Relaxed surfaces of LuBi17In6O36 (P1)

Miller indices refer to the conventional cell with roughly a = 10.3 Å, b = 10.3 Å, c = 10.7 Å, alpha = 90.0°, beta = 90.0°, gamma = 120.0°. A slab's termination, or an adsorbate's site, needn't be the most stable one. Unless it was free, the lattice is the bulk crystal's, which may come from another functional.

A (2-10) slab (51 Bi, 18 In, 3 Lu and 108 O atoms), relaxed in r2SCAN with the first 68 atoms held:
180
Lattice="10.8301 0 0 -0.0344 17.6612 0 0 0 30.5482" pbc="T T F"
O 0.688 12.093 12.039
O 6.023 11.844 12.158
Bi 9.462 12.1 12.577
Bi 2.204 0.521 12.67
Bi 5.044 2.538 12.746
Bi 5.847 6.33 12.677
Bi 8.699 8.325 12.861
Bi 1.366 14.405 12.955
O 2.999 2.477 13.493
O 10.151 14.498 13.469
O 6.547 8.209 13.551
O 1.405 8.721 13.63
O 8.649 2.666 13.72
Bi 2.239 10.76 13.671
Bi 9.422 4.799 13.849
O 5.034 14.342 13.769
Bi 5.742 16.444 13.836
O 7.799 15.963 14.023
O 0.643 4.372 14.122
O 4.392 10.423 14.068
O 9.49 10.198 14.344
O 2.239 15.962 14.345
Bi 9.481 0.738 14.412
Lu 5.807 12.283 14.391
O 6.048 4.464 14.497
Bi 2.159 6.485 14.504
O 9.57 7.241 14.538
O 0.707 1.235 14.586
O 2.03 13.167 14.693
O 5.886 1.392 14.821
O 7.846 12.888 14.843
O 4.289 7.046 14.859
In 1.838 2.957 15.302
In 0.018 8.83 15.346
In 5.432 8.852 15.314
In 9.021 14.656 15.321
In 7.248 2.934 15.401
In 3.608 14.533 15.377
O 2.981 4.744 15.677
O 6.565 10.619 15.728
O 8.75 4.426 15.987
O 5.012 16.08 16.012
Bi 8.614 11.191 16.081
O 10.204 16.375 16.053
Bi 5.026 5.349 16.154
O 1.273 10.404 16.168
O 4.691 12.893 16.232
Bi 1.425 16.867 16.225
O 1.355 7.413 16.311
O 8.771 1.624 16.358
O 10.154 13.255 16.552
O 3.066 1.762 16.667
O 6.49 7.439 16.657
Bi 1.366 12.777 16.84
Bi 5.098 1.069 16.89
Bi 8.622 6.929 16.98
O 4.296 9.467 17.036
O 2.195 14.94 16.983
O 9.491 8.907 17.065
O 7.884 15.18 17.106
O 0.74 3.239 17.165
O 6.076 2.99 17.284
Bi 9.515 3.247 17.702
Bi 2.222 9.329 17.796
Bi 5.865 15.138 17.803
Bi 5.063 11.346 17.871
Bi 8.717 17.132 17.987
Bi 1.419 5.551 18.081
Bi 8.505 17.445 7.937
Bi 1.203 5.624 7.969
Bi 4.908 11.501 8.039
O 10.144 5.866 8.51
O 2.988 11.545 8.516
O 6.614 17.56 8.537
O 1.521 17.455 8.628
O 5.081 5.434 8.693
O 8.662 11.512 8.656
Bi 2.28 1.8 8.773
Bi 5.777 7.486 8.798
Bi 9.418 13.568 8.782
O 2.159 7.097 9.142
O 9.445 1.272 9.158
O 4.323 1.736 9.174
O 5.775 13.043 9.234
O 0.535 13.347 9.31
Bi 2.202 15.299 9.31
O 9.363 16.114 9.348
O 7.698 7.418 9.418
Bi 9.466 9.507 9.366
Lu 5.716 3.483 9.508
O 1.99 4.296 9.465
O 5.724 10.268 9.587
O 7.763 4.088 9.824
O 0.623 10.014 9.891
O 4.197 15.958 9.956
In 5.444 0.064 10.219
In 3.523 5.724 10.207
In 8.949 5.881 10.208
In 1.786 11.829 10.186
In -0.011 17.564 10.175
In 7.197 11.744 10.267
O 2.962 13.65 10.724
O 1.439 1.539 10.771
O 4.916 7.329 10.752
O 8.602 13.32 10.771
O 6.534 1.883 10.854
Bi 8.639 2.438 10.915
O 10.167 7.727 10.932
Bi 1.416 8.217 11.006
Bi 4.997 14.235 10.984
O 1.263 16.084 11.033
O 4.649 4.175 11.183
O 8.652 10.396 11.169
O 10.114 4.508 11.453
O 3.027 10.583 11.569
O 6.497 16.366 11.56
Bi 1.312 4.035 11.811
O 2.162 6.013 11.834
O 9.63 0.075 11.942
Bi 5.032 9.934 11.86
Bi 8.584 15.812 11.888
O 4.272 0.612 11.997
O 7.882 6.285 12.112
O 10.208 5.645 18.444
O 2.994 11.34 18.456
O 6.558 17.102 18.471
O 8.535 11.624 18.742
O 1.362 17.51 18.679
Bi 2.292 1.901 18.794
O 5.009 5.561 18.804
Bi 5.808 7.64 18.929
Bi 9.48 13.547 18.915
O 7.863 7.141 19.097
O 0.67 12.959 19.122
O 4.417 1.601 19.177
O 9.645 1.495 19.493
Lu 5.893 3.445 19.507
O 2.284 7.2 19.506
Bi 9.461 9.366 19.645
O 6.13 13.379 19.645
O 0.73 9.852 19.693
Bi 2.254 15.253 19.662
O 4.316 15.835 19.725
O 7.942 4.016 19.763
O 9.532 16.105 19.844
O 2.252 4.268 19.89
O 6.056 10.031 19.993
In 0.128 0.087 20.439
In 9.079 5.775 20.389
In 1.937 11.672 20.379
In 5.478 17.655 20.382
O 6.746 1.693 20.503
In 3.686 5.8 20.49
In 7.291 11.77 20.487
O 3.131 13.47 20.622
O 10.259 7.581 20.693
O 3.177 10.049 21.07
Bi 8.627 2.358 21.187
O 10.377 4.271 21.168
O 5.175 7.279 21.205
O 8.884 13.254 21.158
O 1.572 1.534 21.251
Bi 1.427 8.104 21.272
Bi 5.087 14.089 21.323
O 6.721 16.118 21.258
O 5.117 4.437 21.383
O 8.791 10.491 21.511
O 1.519 16.387 21.459
Bi 8.655 15.92 21.842
Bi 1.418 4.028 21.875
Bi 5.057 9.92 21.863
O 9.462 0.221 21.982
O 2.189 6.076 22.022
O 5.749 11.976 21.99
O 4.329 0.128 22.081
O 7.92 5.94 22.105
O 0.804 11.773 22.109
Bi 6.009 5.889 22.635
Bi 2.444 0.214 22.682
Bi 9.733 11.986 22.653

A (2-10) slab (51 Bi, 18 In, 3 Lu and 108 O atoms), relaxed in r2SCAN with the first 90 atoms held:
180
Lattice="10.8301 0 0 -0.0344 17.6612 0 0 0 32.1288" pbc="T T F"
O 10.154 13.255 12.133
O 3.066 1.762 12.248
O 6.49 7.439 12.238
Bi 1.366 12.777 12.421
Bi 5.098 1.069 12.471
Bi 8.622 6.929 12.561
O 9.491 8.907 12.646
O 4.296 9.467 12.617
O 2.195 14.94 12.564
O 0.74 3.239 12.746
O 7.884 15.18 12.687
O 6.076 2.99 12.865
Bi 9.515 3.247 13.283
Bi 2.222 9.329 13.377
Bi 5.865 15.138 13.384
Bi 5.063 11.346 13.452
Bi 8.717 17.132 13.568
Bi 1.419 5.551 13.662
O 10.204 5.644 14.176
O 3.018 11.285 14.199
O 6.565 17.017 14.258
O 1.423 17.529 14.337
Bi 2.292 1.907 14.378
O 8.668 11.473 14.426
O 5.087 5.488 14.475
Bi 5.794 7.591 14.542
Bi 9.44 13.607 14.556
O 7.852 7.109 14.73
O 4.445 1.57 14.775
O 0.662 13.18 14.829
O 9.543 1.344 15.051
Lu 5.859 3.43 15.097
O 2.292 7.108 15.051
Bi 9.499 9.545 15.118
O 6.066 13.271 15.204
Bi 2.178 15.292 15.211
O 9.589 16.049 15.245
O 0.726 10.043 15.292
O 2.083 4.314 15.399
O 7.899 4.035 15.55
O 5.904 10.199 15.527
O 4.308 15.854 15.566
In 9.074 5.802 16.027
In 1.856 11.764 16.009
In 5.45 17.659 16.02
In 3.661 5.679 16.083
In 7.266 11.742 16.108
In 0.036 17.637 16.052
O 6.618 1.765 16.434
O 3 13.551 16.384
O 5.065 7.227 16.718
O 8.768 13.234 16.694
Bi 8.666 2.337 16.788
O 10.256 7.522 16.76
O 1.326 1.551 16.874
O 4.744 4.039 16.939
Bi 1.477 8.013 16.931
Bi 5.044 14.156 16.86
O 1.373 16.221 17.018
O 8.789 10.432 17.065
O 10.206 4.402 17.259
O 3.084 10.57 17.373
O 6.508 16.246 17.364
Bi 1.418 3.924 17.546
Bi 5.116 9.876 17.597
O 4.349 0.613 17.742
O 2.248 6.086 17.689
Bi 8.64 15.737 17.687
O 9.544 0.053 17.771
O 7.937 6.326 17.813
O 0.759 12.047 17.871
O 6.094 11.798 17.99
Bi 9.533 12.054 18.409
Bi 2.275 0.475 18.502
Bi 5.918 6.284 18.509
Bi 5.115 2.492 18.578
Bi 8.77 8.278 18.693
Bi 1.437 14.359 18.787
O 3.07 2.431 19.325
O 10.223 14.452 19.301
O 6.618 8.163 19.383
O 1.476 8.675 19.462
Bi 2.31 10.714 19.503
O 8.72 2.62 19.552
O 5.105 14.296 19.601
Bi 9.493 4.753 19.681
Bi 5.813 16.398 19.668
O 4.464 10.377 19.9
O 7.87 15.917 19.855
O 0.715 4.326 19.954
O 0.7 11.828 8.306
Bi 9.439 11.961 8.579
Bi 1.348 14.035 8.607
O 1.393 8.678 9.246
O 10.161 13.965 9.194
O 8.794 2.709 9.362
O 5.133 14.226 9.445
Bi 2.318 10.548 9.45
Bi 9.42 4.953 9.589
Bi 5.904 16.455 9.56
O 4.712 10.418 9.67
O 2.062 15.736 9.865
O 7.858 16.066 9.855
Bi 9.566 0.844 9.996
O 0.608 4.577 9.962
Bi 2.231 6.421 9.951
O 9.593 10.381 10.01
O 6.233 4.52 10.074
Lu 5.788 12.258 10.173
O 0.795 1.245 10.332
O 7.961 12.715 10.27
O 2.179 13.024 10.282
O 4.333 7.096 10.432
O 9.492 7.057 10.431
O 6.107 1.067 10.513
In 7.21 2.867 10.831
In 10.78 8.66 10.78
In 1.736 3.011 10.933
O 3.088 4.626 10.946
In 5.395 8.847 10.943
In 3.615 14.558 10.907
In 9.023 14.679 10.891
O 1.411 10.34 11.549
O 5.028 16.088 11.523
O 8.753 4.414 11.572
Bi 5.106 5.348 11.57
O 6.612 10.592 11.558
O 10.229 16.385 11.607
Bi 1.44 16.909 11.621
O 1.452 7.311 11.759
Bi 8.675 11.102 11.845
O 8.857 1.57 11.904
O 4.739 12.934 11.908
Bi 9.532 0.664 20.14
O 9.559 10.262 20.213
Lu 5.898 12.228 20.17
O 2.304 15.988 20.234
O 5.998 4.39 20.358
O 0.751 1.182 20.486
Bi 2.274 6.481 20.471
O 9.599 7.195 20.502
O 4.365 6.986 20.602
O 7.891 12.805 20.632
O 2.136 13.124 20.645
O 5.901 1.298 20.741
In 1.976 2.948 21.035
In 5.529 8.736 21.134
In 9.082 14.561 21.129
In 0.116 8.86 21.19
In 7.372 2.926 21.342
In 3.706 14.485 21.283
O 3.044 4.704 21.569
O 6.559 10.573 21.606
O 8.704 4.559 21.691
O 10.234 16.383 21.829
O 5.138 15.991 21.908
O 1.353 10.472 22.037
Bi 8.694 11.124 21.978
Bi 1.521 16.879 22.026
O 8.577 1.184 22.144
Bi 5.119 5.232 22.071
O 4.873 12.849 22.065
O 10.204 13.055 22.076
O 6.722 7.248 22.154
O 1.643 7.683 22.174
O 2.927 1.591 22.269
Bi 8.695 6.88 22.546
Bi 4.971 1.249 22.669
O 9.422 8.936 22.67
Bi 1.358 12.831 22.685
O 4.336 9.386 22.792
O 2.272 14.95 22.807
O 5.864 3.155 22.865
O 8.029 15.33 22.851
Bi 5.125 11.296 23.482
Bi 8.862 17.288 23.501
Bi 2.341 9.363 23.552
Bi 6.105 15.395 23.651
O 3.128 11.388 24.055
O 6.771 17.286 24.112

A (110) slab (51 Bi, 18 In, 3 Lu and 108 O atoms), relaxed in r2SCAN with the first 76 atoms held:
180
Lattice="10.8301 0 0 0.0897 17.6977 0 0 0 30.9222" pbc="T T F"
Bi 1.4 3.342 12.399
Bi 8.675 9.382 12.434
Bi 5.169 15.217 12.367
Bi 2.363 17.288 12.583
Bi 9.474 5.607 12.735
Bi 5.847 11.431 12.84
O 4.516 17.466 13.072
O 0.696 5.633 13.241
O 6.101 6.005 13.347
Bi 8.648 1.898 13.402
Bi 5.079 7.882 13.398
O 7.905 11.356 13.352
O 9.614 17.595 13.405
O 2.344 11.635 13.512
O 6.599 1.307 13.724
O 3.034 7.169 13.688
Bi 1.53 13.716 13.656
O 10.309 13.324 13.998
O 1.308 1.583 14.128
O 8.803 7.281 14.118
Bi 5.097 3.529 14.153
Bi 1.472 9.656 14.177
O 5.118 13.142 14.234
Bi 8.823 15.378 14.298
O 1.529 16.243 14.334
O 10.257 10.149 14.35
O 8.702 4.439 14.525
O 3.052 4.148 14.576
O 5.14 10.332 14.634
O 6.671 15.921 14.74
In 0.052 0.089 15.089
In 5.466 0.073 15.054
In 1.891 5.958 15.055
In 7.301 6.033 15.124
In 9.127 11.836 15.13
In 3.713 11.824 15.265
O 4.331 1.873 15.372
O 7.99 13.647 15.558
O 0.793 7.716 15.732
O 2.3 13.421 15.706
O 9.526 1.622 15.873
Bi 2.257 2.465 15.868
Bi 5.971 14.231 15.939
O 6.129 7.696 16.007
Bi 9.568 8.187 15.992
O 2.135 10.554 16.112
O 9.694 16.299 16.07
O 0.76 4.483 16.196
O 5.939 4.765 16.177
O 7.952 10.546 16.429
O 4.413 16.482 16.398
Bi 9.534 4.086 16.542
O 8.824 6.216 16.735
Lu 5.912 9.853 16.73
Bi 2.283 15.895 16.71
O 1.389 0.227 16.798
O 3.119 6.552 16.769
O 6.524 0.541 16.947
O 10.259 12.213 16.956
O 4.797 11.755 17.113
Bi 8.656 0.569 17.549
Bi 5.151 6.403 17.482
Bi 1.471 12.226 17.514
Bi 2.344 8.474 17.698
Bi 9.546 14.491 17.85
Bi 5.829 2.618 17.955
O 4.498 8.652 18.187
O 0.767 14.517 18.356
O 7.886 2.542 18.467
O 9.596 8.781 18.52
Bi 8.719 10.782 18.517
O 6.172 14.888 18.463
Bi 5.15 16.766 18.514
O 2.326 2.821 18.627
Bi 1.512 4.902 18.771
O 6.671 10.191 18.839
Bi 9.703 14.551 7.807
Bi 5.956 2.646 7.912
O 0.751 14.907 8.316
O 2.262 2.65 8.447
O 7.872 2.833 8.367
O 9.366 8.597 8.399
Bi 8.7 10.585 8.546
O 5.843 14.717 8.515
Bi 1.34 4.98 8.662
Bi 5.104 16.711 8.655
O 6.691 10.318 8.918
O 8.776 16.058 8.962
Bi 1.394 0.783 9.072
O 5.085 4.183 9.07
O 1.077 10.464 9.093
Bi 5.029 12.497 9.132
Bi 8.651 6.506 9.183
O 10.248 4.635 9.313
O 3.208 16.486 9.325
O 1.292 7.029 9.409
O 8.874 13.277 9.354
O 5.175 1.416 9.519
O 3.046 13.084 9.613
O 10.223 1.249 9.731
O 6.528 7.127 9.675
In 0.132 8.757 9.834
In 7.34 14.765 9.994
In 1.926 14.884 10.029
In 3.616 2.912 10.084
In 9.035 3.031 10.077
In 5.608 9.006 10.112
O 4.29 10.686 10.223
O 2.238 4.503 10.564
O 7.824 4.862 10.644
O 9.31 10.421 10.591
Bi 2.152 11.305 10.639
O 6 16.546 10.7
Bi 5.806 5.442 10.793
O 0.792 16.605 10.841
Bi 9.569 17.188 10.797
O 9.452 7.418 10.918
O 5.881 13.385 10.937
O 2.131 1.554 10.951
O 0.758 13.462 11.226
O 4.338 7.745 11.303
O 7.869 1.645 11.351
Bi 9.568 12.929 11.516
Bi 2.193 6.996 11.581
Lu 5.814 1.022 11.661
O 1.216 8.92 11.731
O 8.54 14.835 11.741
O 3.123 15.235 11.921
O 4.679 2.853 11.986
O 10.167 3.315 11.973
O 6.563 9.337 11.999
O 3.089 16.082 18.807
O 10.366 4.325 19.047
Bi 1.505 0.748 19.157
O 1.318 10.56 19.334
Bi 5.149 12.336 19.309
O 8.903 16.257 19.321
O 10.278 1.14 19.448
O 5.028 4.395 19.382
Bi 8.761 6.51 19.49
O 4.971 1.454 19.614
O 6.693 6.985 19.636
O 1.432 7.342 19.65
O 3.106 13.005 19.668
O 8.779 13.334 19.713
In 5.543 8.858 20.14
In 9.09 2.923 20.243
In 0.062 9.045 20.228
In 2.005 14.809 20.18
In 7.358 14.926 20.234
In 3.673 3.025 20.379
O 4.285 10.652 20.359
O 7.941 4.703 20.56
O 1.195 16.782 20.825
O 2.125 4.503 20.947
O 4.242 7.338 20.92
Bi 2.358 11.321 21.044
O 6.197 16.591 21.034
O 7.972 1.229 21.112
Bi 5.946 5.256 21.116
O 9.483 10.477 21.081
Bi 9.56 17.259 21.095
O 0.748 13.447 21.198
O 9.5 7.659 21.272
O 5.844 13.824 21.265
Lu 5.893 1.118 21.52
O 2.196 1.696 21.457
Bi 2.346 7.222 21.617
O 1.628 9.194 21.733
Bi 9.611 13.16 21.683
O 5.196 3.159 21.846
O 6.674 9.123 21.86
O 8.807 15.156 21.866
O 3.216 15.414 21.937
O 10.25 2.959 21.978
Bi 1.276 3.331 22.521
Bi 8.569 9.169 22.465
Bi 5.261 15.401 22.53
Bi 2.406 17.329 22.585
O 4.347 0.067 22.671

A (101) slab (34 Bi, 12 In, 2 Lu and 72 O atoms), relaxed in r2SCAN with the first 45 atoms held:
120
Lattice="10.1905 0 0 -5.0936 13.9594 0 0 0 28.2608" pbc="T T F"
O 5.767 2.798 11.728
O 1.064 7.163 11.667
O 5.659 12.252 11.839
Bi 3.363 3.261 12.524
O 1.785 1.279 12.57
Bi -1.668 7.919 12.587
Bi 3.58 12.603 12.577
O 1.057 13.408 12.677
O 1.257 4.045 12.817
O 6.809 5.744 12.771
O 1.761 10.36 12.751
O 6.458 8.577 12.884
In -0.065 2.306 13.097
In 5.018 6.951 13.099
In -0.009 11.567 13.13
O 3.622 5.323 13.284
O 8.39 3.551 13.38
O 3.28 8.161 13.408
O -1.358 9.873 13.392
O 8.946 0.523 13.529
Bi 1.577 6.053 13.597
Bi 6.486 1.28 13.672
Bi -3.489 10.654 13.749
O -1.865 12.624 13.701
O 4.44 1.684 14.547
O 4.335 11.045 14.512
O -0.97 6.477 14.654
Bi 2.604 9.729 14.725
Bi 7.624 5.059 14.763
Bi 2.713 0.309 14.93
O 5.561 6.577 15.217
O 0.58 11.316 15.216
O 0.279 2.121 15.252
O 6.68 0.44 15.733
O -3.398 10.057 15.842
O 1.522 5.194 15.961
Bi 9.274 0.396 16.122
Bi 4.272 4.82 16.25
Bi -0.94 9.543 16.238
O -4.225 13.085 16.357
O 0.97 8.339 16.491
O 6.125 3.641 16.573
In -0.105 6.417 16.615
In 5.011 11.105 16.575
In 5.153 1.716 16.662
O 4.01 3.07 7.874
O -1.008 7.848 7.944
Bi 2.642 1.563 7.958
Bi 7.842 6.31 7.976
O 4.006 12.183 7.959
Bi 2.693 10.631 8.146
O 1.024 2.745 8.604
O 6.192 7.465 8.656
O 1.125 11.91 8.727
O 1.722 5.99 8.989
O 6.811 1.48 9.242
Bi 9.202 1.22 9.327
Bi 4.185 5.944 9.316
O -3.379 10.8 9.311
Bi -0.78 10.467 9.397
In 5.136 2.74 9.587
In 0.19 7.313 9.588
O 0.906 0.006 9.653
O 5.936 4.72 9.679
O -1.305 5.735 9.743
In 5.133 12.003 9.661
O 3.628 1.098 9.813
O 1.018 9.241 9.78
O 3.726 10.221 10.017
Bi 1.043 4.297 10.052
Bi 1.045 13.557 10.135
Bi 6.203 8.968 10.157
O 3.24 4.102 10.533
O 3.254 13.418 10.544
O -1.774 8.745 10.597
O 4.194 7.239 11.015
O -0.845 2.362 11.053
O -0.627 11.684 11.084
Bi -2.741 13.644 11.233
Bi 7.488 4.142 11.303
Lu 2.508 8.817 11.358
O -1.032 13.815 16.72
Bi 5.908 7.939 16.842
O 4.186 9.138 16.779
Bi 0.783 3.381 16.928
Bi 0.848 12.592 16.858
O -1.046 4.559 17.162
O 3.498 2.858 17.537
O 3.318 12.022 17.546
O -1.587 7.646 17.604
O 9.197 1.878 17.73
O 4.439 6.333 17.701
O -0.804 11.014 17.732
Lu 7.565 3.472 18.291
Bi 2.367 8.139 18.284
Bi -2.76 12.744 18.316
O 6.165 1.659 18.601
O 6.009 11.02 18.662
O 0.993 6.41 18.776
O 1.605 0.598 19.297
O 6.868 5.259 19.294
O 1.626 9.855 19.385
Bi 3.171 2.374 19.576
Bi -1.877 7.043 19.603
Bi 3.135 11.664 19.61
In -0.202 1.555 19.67
In 5.024 6.124 19.716
O 6.352 7.924 19.709
O 1.245 3.238 19.806
In -0.197 10.82 19.751
O 1.19 12.497 19.863
O 3.656 4.478 20.125
O 3.577 13.842 20.089
O 8.231 2.565 20.258
O -1.507 9.198 20.269
O -2.007 11.815 20.282
Bi 6.847 0.9 20.437
O 3.288 7.106 20.361
Bi 1.836 5.531 20.533
Bi -3.404 10.128 20.477
